Relaxed structures: amorphous SiO2/HfO2 with an oxide layer of 50% Ti and 50% Y

Each slab has the added oxide between SiO2 below and HfO2 above. Learned potentials melted, quenched and relaxed it. DFT then relaxed only its middle, for up to 12 steps.

A slab (Hf24O110Si24Ti4Y4), relaxed in r2SCAN:
166
Lattice="10.5 0 0 0 10.5 0 0 0 29" pbc="T T F"
O 3.696 0.195 5.301
O 1.957 2.213 5.338
O 0.95 10.071 5.388
O 6.264 9.827 5.501
O 7.103 7.134 5.674
O 8.821 9.131 5.684
Si 2.177 0.62 5.761
O 6.562 4.452 5.769
O 9.173 5.46 5.765
O 1.336 4.87 5.855
O 0.394 7.495 6.016
O 3.919 3.954 6.113
Si 7.304 8.705 6.129
Si 5.102 0.3 6.157
Si 2.313 3.588 6.205
Si 7.601 5.665 6.211
Si 10.387 9.056 6.172
O 5.554 1.892 6.277
Si 0.138 5.901 6.365
Si 5.445 3.518 6.571
O 2.238 0.575 7.369
O 4.855 10.169 7.642
O 6.982 8.707 7.742
O 10.259 9.547 7.714
O 2.057 3.175 7.752
O 7.612 5.646 7.834
O 0.058 5.784 7.98
O 5.776 3.847 8.161
Si 1.889 1.726 8.437
O 4.657 7.613 8.547
Si 5.565 8.991 8.507
O 0.335 1.472 8.833
Si 6.919 4.729 8.965
Si 10.296 10.442 9.043
O 1.973 7.184 9.063
O 3.34 1.383 9.363
Si 0.717 6.18 9.376
Si 3.527 7.025 9.535
O 8.707 0.2 9.566
O 8.11 3.878 9.633
O 3.683 5.417 9.814
O 5.26 9.697 9.948
O 6.275 5.753 10.004
O 6.255 1.43 10.075
O 1.21 4.798 10.081
Si 4.702 0.77 10.176
O 0.603 9.816 10.337
O 10.148 6.833 10.415
Si 7.665 0.787 10.697
Si 2.626 4.697 10.841
O 3.692 7.744 10.995
Si 8.358 3.694 11.217
O 3.037 3.244 11.271
O 8.499 2.107 11.418
Si 6.559 5.741 11.583
O 4.21 0.957 11.715
O 9.527 4.664 11.784
Si 9.464 6.3 11.789
O 7.846 6.745 11.771
O 1.552 1.187 11.866
O 7.026 4.242 11.987
Si 0.874 10.199 11.974
O 7.435 10.423 12.035
Si 2.96 1.903 12.2
O 2.583 5.666 12.17
O 5.184 6.004 12.312
Si 3.757 6.77 12.267
O 1.94 9.295 12.837
O 9.966 10.191 12.756
O 9.918 7.052 13.122
Y 8.258 8.72 13.398
Y 8.566 1.384 13.65
O 3.11 2.361 13.732
O 3.774 7.445 13.736
O 10.276 2.584 13.809
O 6.43 7.781 13.896
O 7.251 2.987 14.55
Si 5.204 7.241 14.692
Hf 2.797 9.261 14.673
O 1.247 5.114 14.824
O 4.295 0.132 14.875
Ti 0.379 3.508 15.144
O 5.186 5.628 15.073
O 8.333 10.35 15.161
Y 10.474 6.773 15.335
O 1.865 0.371 15.368
Ti 3.287 1.478 15.4
Ti 6.219 3.988 15.486
O 8.622 7.848 15.554
O 1.619 8.062 15.78
O 4.684 3.084 15.935
O 4.619 8.14 15.875
Y 3.134 4.973 15.963
O 1.882 2.982 16.105
O 9.576 3.818 16.351
Ti 8.49 9.266 16.612
O 6.781 4.024 17.229
O 0.13 6.606 17.53
O 6.843 9.38 17.526
O 10.172 9.393 17.489
O 3.152 6.559 17.591
O 6.452 6.688 17.604
O 3.399 1.456 17.668
O 6.84 1.619 17.8
O 10.319 1.744 17.843
O 3.282 9.186 17.805
Hf 8.527 2.823 17.894
Hf 1.512 8.167 17.918
Hf 5.154 8.181 17.895
O 3.332 3.996 17.975
Hf 1.634 2.711 18.146
Hf 5.098 2.823 18.118
O 8.63 4.445 19.011
O 1.173 4.336 19.163
Hf 6.88 5.673 19.181
Hf 3.326 0.114 19.282
Hf 6.874 0.188 19.296
Hf 10.201 0.191 19.273
Hf 3.349 5.555 19.308
Hf 10.219 5.768 19.287
O 5.265 4.379 19.4
O 1.438 9.611 19.404
O 5.138 9.604 19.44
O 8.546 9.7 19.543
O 4.992 1.627 19.735
O 8.556 1.743 19.71
O 1.583 6.912 19.703
O 4.937 6.921 19.68
O 1.694 1.58 19.763
O 8.525 6.843 19.77
O 3.294 0.502 21.395
O 6.798 0.502 21.395
O 10.297 0.502 21.396
O 3.301 5.753 21.395
O 6.803 5.752 21.392
O 10.298 5.751 21.394
O 3.302 3.03 21.595
O 6.804 3.031 21.592
O 10.301 3.03 21.593
O 3.301 8.281 21.589
O 6.8 8.28 21.587
O 10.301 8.28 21.59
Hf 1.55 1.918 21.881
Hf 5.053 1.92 21.88
Hf 8.551 1.918 21.881
Hf 1.551 7.169 21.877
Hf 5.05 7.169 21.875
Hf 8.551 7.168 21.874
Hf 3.302 4.504 22.982
Hf 6.804 4.507 22.979
Hf 10.301 4.504 22.981
Hf 3.3 9.756 22.98
Hf 6.799 9.753 22.979
Hf 10.299 9.755 22.98
O 1.552 5.799 23.35
O 5.053 5.801 23.349
O 1.548 0.55 23.354
O 5.048 0.551 23.351
O 8.549 0.551 23.356
O 1.55 3.358 23.409
O 5.055 3.36 23.406
O 8.552 3.361 23.406
O 8.551 5.803 23.352
O 1.55 8.609 23.402
O 5.051 8.608 23.403
O 8.548 8.61 23.399

A slab (Hf24O110Si24Ti4Y4), relaxed in r2SCAN:
166
Lattice="10.5 0 0 0 10.5 0 0 0 29" pbc="T T F"
O 6.327 1.685 5.231
O 8.274 3.358 5.15
O 5.627 4.313 5.465
O 10.084 5.055 5.559
O 4.597 10.316 5.591
O 1.891 0.118 5.69
Si 6.782 3.162 5.722
O 0.167 2.249 5.864
Si 9.652 3.538 6.006
O 1.067 7.062 6.012
O 9.02 7.674 6.031
O 9.786 10.264 5.991
O 7.184 9.766 6.093
Si 5.993 0.391 6.159
O 3.271 8.268 6.231
O 3.303 5.57 6.306
Si 3.222 9.884 6.311
Si 0.534 0.724 6.394
Si 10.114 6.482 6.369
Si 8.67 9.215 6.522
Si 4.653 4.762 6.731
Si 2.508 6.942 6.723
O 6.888 3.154 7.35
O 4.352 3.371 7.568
O 9.363 3.619 7.589
O 5.704 0.952 7.683
O 5.41 5.811 7.697
O 3.261 10.345 7.864
O 0.81 0.624 8.023
O 9.987 6.098 7.961
O 8.748 9.251 8.143
Si 5.638 2.513 8.156
O 2.224 7.022 8.316
Si 9.175 4.836 8.628
O 6.569 7.898 8.641
Si 2.168 0.381 8.913
O 7.698 5.417 8.892
Si 6.348 6.304 8.897
Si 7.664 8.904 9.32
O 2.478 1.715 9.67
O 5.872 2.906 9.698
Si 1.911 7.853 9.759
O 2.066 9.489 9.792
O 9.854 4.391 10.017
O 7.118 10.216 10.041
O 0.407 7.63 10.293
O 5.794 6.071 10.404
O 8.363 7.94 10.443
O 2.845 7.244 10.986
Si 5.17 3.043 11.128
O 3.603 3.361 11.089
Si 2.378 2.294 11.164
Si 9.751 8.346 11.194
O 9.78 9.937 11.398
O 0.933 2.879 11.48
Si 10.038 3.723 11.466
Y 8.116 0.704 11.634
O 5.46 1.564 11.777
O 8.756 2.82 11.863
Si 6.103 5.853 11.97
O 5.811 4.179 12.134
O 2.846 1.098 12.159
Si 3.206 6.702 12.46
O 10.157 4.857 12.625
O 4.922 6.876 12.613
O 9.69 7.642 12.662
O 3.066 5.174 12.805
O 7.475 5.901 12.793
Si 4.314 1.075 12.869
Ti 9.45 6.148 13.634
O 7.492 1.154 13.747
O 2.576 7.632 13.746
O 4.643 10.252 13.687
O 4.321 2.277 13.947
Y 7.534 3.546 13.911
Hf 3.893 4.307 14.464
Y 4.837 8.179 14.569
O 1.949 4.112 14.884
O 0.256 6.642 14.899
O 9.711 0.791 15.044
O 5.937 4.252 15.057
O 8.705 5.025 15.079
Si 1.484 7.7 15.092
Si 8.106 0.792 15.213
O 0.847 9.19 15.247
O 4.27 6.081 15.304
O 6.527 7.458 15.652
Y 4.204 0.904 15.797
O 1.922 1.333 15.767
O 7.483 9.995 15.929
O 7.656 2.175 16.029
Ti 0.541 0.252 16.189
O 4.036 9.282 16.194
O 3.845 3.045 16.333
Ti 1.897 3.252 16.384
Hf 5.863 5.671 16.595
O 2.092 7.466 16.582
O 0.124 3.536 16.837
Hf 9.307 5.14 17.049
Hf 7.37 8.409 17.213
O 7.711 6.316 17.477
O 9.952 0.82 17.692
O 5.424 1.38 17.71
Ti 7.094 2.506 17.79
O 2.523 4.474 17.783
O 5.908 3.928 17.942
O 4.76 6.619 17.903
O 9.253 8.799 17.892
O 1.856 9.805 17.881
Hf 3.759 8.284 17.96
O 0.102 6.14 18.143
O 5.758 9.131 18.101
Hf 0.68 8.055 18.201
O 1.992 2.095 18.328
O 8.593 3.642 18.256
Hf 4.023 3.056 18.46
Hf 10.449 2.648 18.713
O 7.531 1.333 19.166
O 2.3 7.294 19.171
Hf 5.691 0.116 19.49
Hf 2.062 5.338 19.513
Hf 9.2 10.326 19.488
Hf 2.186 0.442 19.59
O 4 1.456 19.765
O 3.853 9.447 19.773
O 0.342 9.128 19.948
O 0.25 1.204 20.047
O 0.536 4.078 19.958
O 3.72 4.25 20.002
O 7.429 9.434 19.985
O 2.133 0.036 21.639
O 5.634 0.04 21.641
O 9.125 0.041 21.641
O 2.134 5.287 21.644
O 5.635 5.292 21.645
O 9.126 5.292 21.646
O 2.137 2.761 21.835
O 5.638 2.763 21.841
O 9.136 2.765 21.838
O 2.136 8.01 21.837
O 5.636 8.013 21.841
O 9.135 8.013 21.839
Hf 0.387 3.876 22.127
Hf 3.887 3.877 22.126
Hf 7.386 3.881 22.13
Hf 0.386 9.125 22.123
Hf 3.888 9.126 22.124
Hf 7.385 9.13 22.127
Hf 2.136 1.289 23.222
Hf 5.637 1.29 23.226
Hf 9.135 1.291 23.225
Hf 2.136 6.54 23.227
Hf 5.637 6.541 23.23
Hf 9.135 6.542 23.23
O 0.385 5.246 23.598
O 3.886 5.245 23.6
O 7.384 5.248 23.608
O 0.384 10.495 23.592
O 3.885 10.495 23.595
O 7.384 10.497 23.602
O 0.388 2.437 23.651
O 3.886 2.436 23.652
O 7.387 2.438 23.653
O 0.387 7.688 23.652
O 3.885 7.688 23.654
O 7.387 7.689 23.655

A slab (Hf24O110Si24Ti4Y4), relaxed in r2SCAN:
166
Lattice="10.5 0 0 0 10.5 0 0 0 29" pbc="T T F"
O 10.432 10.447 5.086
O 2.629 0.649 5.187
O 0.204 5.222 5.184
O 7.85 9.579 5.209
O 2.8 4.302 5.303
O 0.784 2.546 5.364
O 5.471 4.987 5.415
O 8.093 5.905 5.375
O 9.876 7.841 5.537
O 6.049 7.687 5.568
O 5.212 10.276 5.583
Si 1.084 0.961 5.667
Si 1.238 4.073 5.765
Si 9.383 9.387 5.779
O 4.524 2.376 5.899
Si 6.55 6.152 5.882
Si 9.622 6.257 5.884
Si 4.257 4.004 5.999
Si 6.425 9.243 5.967
Si 4.026 0.804 6.055
O 1.032 0.646 7.255
O 1.184 4.244 7.377
O 9.28 9.691 7.384
O 6.723 6.075 7.476
O 9.85 6.064 7.503
O 3.598 0.367 7.589
O 4.113 4.438 7.556
O 6.734 9.429 7.569
Si 8.024 10.09 8.332
Si 2.177 0.593 8.377
O 7.815 1.216 8.423
Si 0.467 5.274 8.397
O 5.628 2.714 8.702
Si 4.712 4.029 8.99
O 2.224 2.021 9.101
Si 6.604 6.288 9.056
O 10.095 4.308 9.341
O 1.373 6.202 9.379
O 5.963 7.705 9.449
Si 6.901 2.081 9.464
O 5.619 5.166 9.637
O 1.936 10.042 9.599
O 8.16 9.283 9.71
O 8.022 5.972 9.798
O 7.805 3.288 9.986
O 3.596 3.86 10.136
Si 8.759 4.56 10.165
O 3.546 7.29 10.285
Si 2.754 2.545 10.533
O 6.357 1.174 10.703
Si 2.086 6.804 10.726
Si 4.964 7.944 10.717
O 10.146 10.252 10.907
O 4.764 9.547 10.96
Si 1.215 9.782 11.029
O 3.782 1.464 11.213
Si 8.846 9.304 11.165
O 1.322 8.16 11.278
Si 5.069 0.534 11.48
O 1.564 2.827 11.533
O 9.2 4.675 11.703
O 9.354 7.961 11.93
O 2.103 5.819 12.037
O 5.604 7.241 11.985
O 7.725 9.773 12.231
O 1.543 10.357 12.514
O 7.633 2.828 12.81
Y 7.464 7.3 12.937
O 5.384 0.557 13.122
Si 8.615 4.035 13.057
Y 1.164 2.059 13.391
Y 7.711 0.915 13.607
Y 0.386 8.649 13.723
O 8.129 5.351 13.892
Ti 2.185 5.814 13.88
O 2.805 7.694 13.888
O 9.87 3.57 14.032
O 9.859 0.662 14.289
O 0.482 6.434 14.374
O 3.023 1.632 14.52
O 2.045 4.051 14.523
O 8.67 8.339 14.649
O 5.958 7.571 14.692
Hf 4.686 0.792 15.008
Ti 4.141 7.702 15.158
Hf 9.755 5.18 15.337
O 6.672 1.555 15.436
O 3.838 9.565 15.521
O 3.307 5.993 15.557
Si 10.471 0.658 15.796
O 0.974 9.881 15.763
Ti 7.429 7.983 15.944
O 4.734 2.814 16.039
O 0.831 2 16.101
Hf 2.662 2.917 16.174
O 6.617 9.604 16.247
O 8.451 6.276 16.342
O 7.43 3.833 16.534
Si 6.285 2.697 16.617
O 0.503 4.886 16.925
O 9.391 0.6 17.011
O 3.61 7.837 17.136
O 6.144 7.022 17.22
O 3.239 1.011 17.312
O 1.056 7.754 17.279
Hf 2.408 9.524 17.303
Hf 2.39 6.15 17.495
O 2.911 4.179 17.742
O 8.559 8.53 17.744
Hf 7.582 10.361 17.849
O 6.18 1.547 17.89
Hf 7.292 5.494 17.872
O 5.711 4.13 18.237
O 9.142 2.904 18.636
Hf 10.173 7.776 18.709
Hf 5.052 7.79 18.797
Hf 10.439 4.326 18.855
O 9.092 5.926 18.859
O 0.85 9.789 18.94
Hf 4.536 0.88 19.001
Hf 10.169 1.17 18.958
O 3.782 6.201 19.03
O 3.648 9.549 18.959
Ti 4.267 4.29 19.235
O 6.15 9.696 19.199
O 1.096 2.645 19.349
O 1.134 6.162 19.251
O 8.571 0.225 19.524
O 3.814 2.581 19.648
O 6.563 6.462 19.562
O 5.129 8.058 20.845
O 5.162 4.637 20.934
O 10.415 7.933 20.895
O 0.057 0.89 21.043
O 0.031 4.482 20.964
O 2.489 7.959 21.045
O 5.301 0.994 21.102
O 2.567 4.497 21.104
O 2.507 0.841 21.19
Hf 1.667 2.705 21.332
Hf 6.493 9.654 21.338
O 7.762 4.198 21.394
Hf 1.46 6.16 21.35
Hf 1.378 9.656 21.414
Hf 6.703 6.024 21.521
O 7.737 8.05 21.565
O 7.812 0.566 21.99
Hf 6.614 2.503 22.48
Hf 3.977 7.932 22.459
Hf 9.341 4.383 22.578
Hf 4.096 4.633 22.613
Hf 9.399 7.725 22.616
Hf 4.029 0.746 22.712
Hf 9.573 1.046 22.711
O 3.253 2.71 22.782
O 0.337 2.709 22.857
O 0.146 6.135 22.92
O 2.833 6.25 22.948
O 5.325 6.462 22.895
O 5.272 9.469 22.907
O 8.206 6.075 23.039
O 2.722 9.592 23.021
O 10.245 9.62 23.064
O 8.424 2.655 23.42
O 5.785 3.988 23.399
O 5.554 1.436 23.719

A slab (Hf24O110Si24Ti4Y4), relaxed in r2SCAN:
166
Lattice="10.5 0 0 0 10.5 0 0 0 29" pbc="T T F"
O 8.019 7.15 5.198
O 6.321 9.27 5.304
O 5.318 6.712 5.45
O 4.869 4.063 5.591
O 8.17 0.663 5.654
O 5.598 1.404 5.825
O 0.346 6.641 5.846
Si 6.573 7.713 5.776
O 3.066 2.214 6.003
Si 6.651 0.181 6.09
O 2.818 5.676 6.097
O 0.367 1.914 6.242
Si 4.449 5.534 6.191
Si 9.285 6.987 6.237
Si 4.62 2.615 6.323
O 8.524 3.012 6.423
Si 9.27 1.555 6.519
O 1.88 10.378 6.569
Si 1.857 1.486 6.801
Si 1.638 6.504 6.847
O 9.398 8.479 6.889
O 8.886 5.684 7.119
O 2.342 7.92 7.167
O 6.735 7.722 7.396
Si 8.494 4.187 7.535
O 6.513 10.289 7.689
O 9.37 0.597 7.842
O 4.791 5.529 7.786
Si 1.972 9.331 7.802
O 4.869 2.918 7.925
Si 9.541 9.507 8.145
O 7.057 4.287 8.236
O 1.124 5.967 8.314
O 2.27 1.735 8.388
Si 6.81 8.898 8.506
O 9.59 3.572 8.563
Si 5.484 4.293 8.58
O 0.569 9.319 8.638
O 3.149 9.835 8.794
Si 0.054 4.951 9.138
O 8.332 9.053 9.121
Si 2.706 0.71 9.604
O 9.558 6.075 9.735
O 5.861 8.596 9.757
O 4.923 4.261 10.086
O 0.914 4.361 10.368
O 1.308 0.654 10.46
O 7.116 6.38 10.524
O 3.81 1.01 10.778
Si 8.575 5.916 11.008
O 4.616 6.703 11.029
Si 6.041 7.532 10.981
Si 4.453 5.145 11.345
O 8.635 4.327 11.352
Si 1.373 4.246 11.892
O 2.874 4.976 11.897
Si 1.108 1.09 11.983
O 1.336 2.683 12.231
O 9.145 6.855 12.236
Si 3.869 0.786 12.429
O 6.484 8.116 12.365
O 10.206 0.576 12.567
O 5.295 4.584 12.583
O 2.299 0.363 12.861
Ti 8.238 3.434 12.911
O 4.104 2.266 13.084
O 6.704 2.436 13.087
O 0.678 5.106 13.13
O 1.383 7.666 13.069
O 4.733 10.175 13.103
Si 5.351 3.219 13.445
Ti 10.258 6.944 13.627
Ti 2.571 6.253 13.662
O 4.12 6.864 13.749
O 7.79 4.801 13.811
O 9.507 2.616 13.989
Si 9.803 1.019 14.111
Y 5.525 8.502 14.19
O 8.448 0.207 14.501
O 2.651 4.449 14.684
Y 1.676 9.355 14.777
O 10.132 8.304 14.916
O 5.227 3.79 15.016
O 0.485 0.619 15.104
O 9.752 5.896 15.336
O 1.848 6.704 15.368
O 6.601 6.807 15.567
Hf 0.818 4.745 15.733
Si 3.792 4.03 15.785
O 3.613 8.689 15.751
Y 7.561 4.947 15.877
Ti 7.659 0.234 16.113
O 6.311 9.473 16.119
O 6.93 1.847 16.188
O 3.185 2.685 16.407
O 10.295 3.337 16.592
O 3.819 5.21 16.925
Hf 10.064 7.6 16.863
Hf 3.081 7.441 17.085
O 8.577 8.954 17.136
Hf 6.793 7.827 17.236
O 1.286 8.598 17.183
O 0.96 5.819 17.511
O 8.428 6.397 17.642
O 8.557 0.818 17.796
O 4.778 0.722 17.948
O 1.378 0.753 17.856
O 6.624 4.46 17.903
O 4.982 7.153 17.934
Hf 10.226 2.05 18.129
Hf 3.137 1.917 18.246
Y 6.527 2.243 18.27
O 1.424 3.139 18.883
O 8.773 3.25 18.946
O 4.463 3.281 18.917
Hf 4.911 5.254 18.914
O 3.172 8.751 18.874
O 6.689 8.864 19.081
O 10.128 8.67 19.172
Hf 1.373 9.745 19.183
Hf 8.261 5.115 19.285
Hf 8.503 9.872 19.297
Hf 1.328 5.021 19.361
Hf 4.887 9.857 19.372
O 3.07 5.902 19.692
O 10.127 0.722 19.824
O 10.079 5.838 19.849
O 3.076 0.613 19.879
O 6.637 0.738 19.87
O 6.554 5.987 19.888
O 1.346 4.748 21.472
O 4.842 4.749 21.475
O 8.351 4.752 21.474
O 1.341 9.999 21.467
O 4.851 10 21.468
O 8.346 10.001 21.467
O 1.35 2.027 21.655
O 4.845 2.028 21.66
O 8.347 2.027 21.661
O 1.347 7.273 21.665
O 4.846 7.276 21.663
O 8.345 7.276 21.663
Hf 3.096 0.91 21.946
Hf 6.596 0.91 21.949
Hf 10.098 0.908 21.947
Hf 3.096 6.157 21.957
Hf 6.595 6.16 21.954
Hf 10.096 6.157 21.957
Hf 1.349 3.492 23.053
Hf 4.845 3.492 23.055
Hf 8.349 3.493 23.054
Hf 1.346 8.743 23.052
Hf 4.847 8.744 23.051
Hf 8.346 8.747 23.052
O 3.092 4.783 23.431
O 6.596 4.786 23.425
O 10.101 4.785 23.431
O 3.094 10.034 23.414
O 6.598 10.039 23.423
O 10.095 10.037 23.422
O 3.096 2.34 23.48
O 6.596 2.346 23.477
O 10.1 2.343 23.474
O 3.098 7.593 23.483
O 6.595 7.596 23.48
O 10.094 7.595 23.48

A slab (Hf24O110Si24Ti4Y4), relaxed in r2SCAN:
166
Lattice="10.5 0 0 0 10.5 0 0 0 29" pbc="T T F"
O 5.676 0.878 5.098
O 5.989 3.707 5.23
O 4.788 8.552 5.313
O 7.83 5.786 5.505
O 5.156 6.067 5.86
Si 5.198 10.013 5.917
Si 5.959 2.256 5.98
Si 6.423 5.077 6.006
O -0.001 6.681 5.952
O 2.629 6.923 5.992
Si 4.192 7.309 6.22
O 2.158 2.069 6.374
O 1.403 4.589 6.369
Si 8.938 6.659 6.36
O 8.448 8.192 6.353
O 8.978 0.225 6.588
O 7.445 2.252 6.603
O 3.774 10.405 6.586
Si 1.363 6.176 6.692
O 10.113 2.678 6.896
O 6.44 9.789 6.938
O 4.737 2.256 7.08
Si 1.163 3.161 7.056
Si 8.029 9.513 7.146
Si 3.377 1.341 7.17
Si 8.837 1.728 7.2
O 6.666 4.734 7.6
O 4.245 7.67 7.817
O 8.926 6.031 7.87
O 1.363 6.406 8.32
O 6.693 7.176 8.441
O 1.645 3.34 8.611
Si 7.486 5.762 8.554
O 2.813 1.052 8.667
O 8.643 1.626 8.808
O 8.263 9.516 8.756
Si 5.213 7.354 9.058
Si 2.655 2.482 9.505
O 3.951 3.407 9.597
Si 8.353 0.321 9.746
O 4.917 5.886 9.784
O 10.312 7.855 9.763
Si 1.025 6.737 9.876
O 7.774 5.409 10.087
O 5.225 8.634 10.07
O 6.909 0.715 10.577
Si 4.746 4.433 10.579
O 0.699 5.384 10.642
O 6.093 3.49 10.84
O 2.146 7.596 10.771
O 9.331 10.186 10.862
O 2.09 2.144 10.99
Si 9.603 8.567 11.027
O 8.573 2.551 11.305
O 8.198 7.802 11.27
Ti 5.576 9.83 11.338
O 4.234 0.498 11.445
Si 7.024 2.312 11.422
Si 7.889 6.199 11.52
O 1.789 10.156 11.501
Y 10.192 3.893 11.78
Si 2.704 0.901 11.883
O 3.966 4.629 11.961
Si 1.719 8.594 12.01
O 6.407 6.303 12.202
O 0.103 8.384 12.29
O 8.897 5.415 12.441
O 5.789 8.823 12.797
O 6.512 1.869 12.897
O 2.814 1.498 13.37
Si 6.262 7.367 13.43
O 2.487 8.514 13.381
O 10.481 3.385 13.873
Y 3.805 4.896 14.005
O 7.683 7.524 14.17
O 5.143 6.653 14.395
Ti 6.495 1.974 14.721
Si 2.328 1.549 14.924
O 5.193 3.29 14.927
O 6.131 0.136 14.992
O 8.086 2.752 15.116
O 1.24 0.446 15.191
Si 9.546 3.474 15.163
O 2.457 3.166 15.336
O 2.53 6.573 15.274
Y 1.704 8.781 15.382
O 9.412 5.103 15.529
Hf 8.556 6.87 15.822
O 3.619 1.13 15.934
O 3.92 8.884 16.077
O 10.254 7.825 16.169
Y 1.346 5.061 16.304
Ti 5.009 10.386 16.335
Hf 4.477 6.942 16.373
O 10.394 2.948 16.456
O 3.877 4.979 16.459
O 6.582 7.282 16.542
Hf 4.237 3.031 16.738
O 5.937 1.787 16.916
O 1.444 9.305 17.905
O 5.686 9.654 17.933
O 1.466 6.471 18.018
O 8.656 6.688 17.956
O 1.511 3.818 18.164
O 5.388 3.889 18.208
O 8.686 4.002 18.201
O 8.62 9.152 18.194
O 8.767 1.515 18.26
Ti 10.311 2.817 18.348
O 4.878 6.862 18.416
Hf 10.457 7.976 18.362
Hf 7.093 2.706 18.451
Hf 6.905 7.938 18.463
O 3.57 1.073 18.854
O 0.506 1.419 19.307
Hf 1.872 10.459 19.453
Hf 8.643 0.036 19.612
Hf 1.517 5.224 19.612
Hf 5.254 5.297 19.646
Hf 5.081 0.045 19.674
Hf 8.689 5.422 19.667
O 6.739 1.282 19.765
O 6.965 6.535 19.893
O 10.358 6.596 19.921
O 6.974 4.026 20.138
O 10.364 4.008 20.091
O 3.409 4.6 20.099
O 6.923 9.28 20.14
O 10.425 9.374 20.06
O 3.483 9.337 20.181
O 1.679 0.01 21.778
O 5.179 0.013 21.779
O 8.672 0.015 21.779
O 1.68 5.26 21.777
O 5.178 5.263 21.777
O 8.671 5.264 21.778
O 1.684 2.734 21.969
O 5.184 2.736 21.975
O 8.683 2.738 21.975
O 1.685 7.984 21.97
O 5.185 7.987 21.975
O 8.682 7.989 21.975
Hf 3.434 3.852 22.262
Hf 6.932 3.854 22.264
Hf 10.434 3.85 22.261
Hf 3.435 9.101 22.263
Hf 6.933 9.104 22.266
Hf 10.434 9.101 22.262
Hf 1.684 1.265 23.361
Hf 5.184 1.266 23.364
Hf 8.683 1.268 23.364
Hf 1.684 6.514 23.36
Hf 5.184 6.514 23.363
Hf 8.683 6.517 23.363
O 3.433 5.22 23.733
O 6.929 5.224 23.736
O 10.431 5.221 23.73
O 3.434 10.471 23.734
O 6.929 10.475 23.739
O 10.431 10.472 23.731
O 3.432 2.413 23.789
O 6.935 2.416 23.79
O 10.436 2.413 23.788
O 3.433 7.662 23.789
O 6.935 7.665 23.791
O 10.436 7.662 23.787
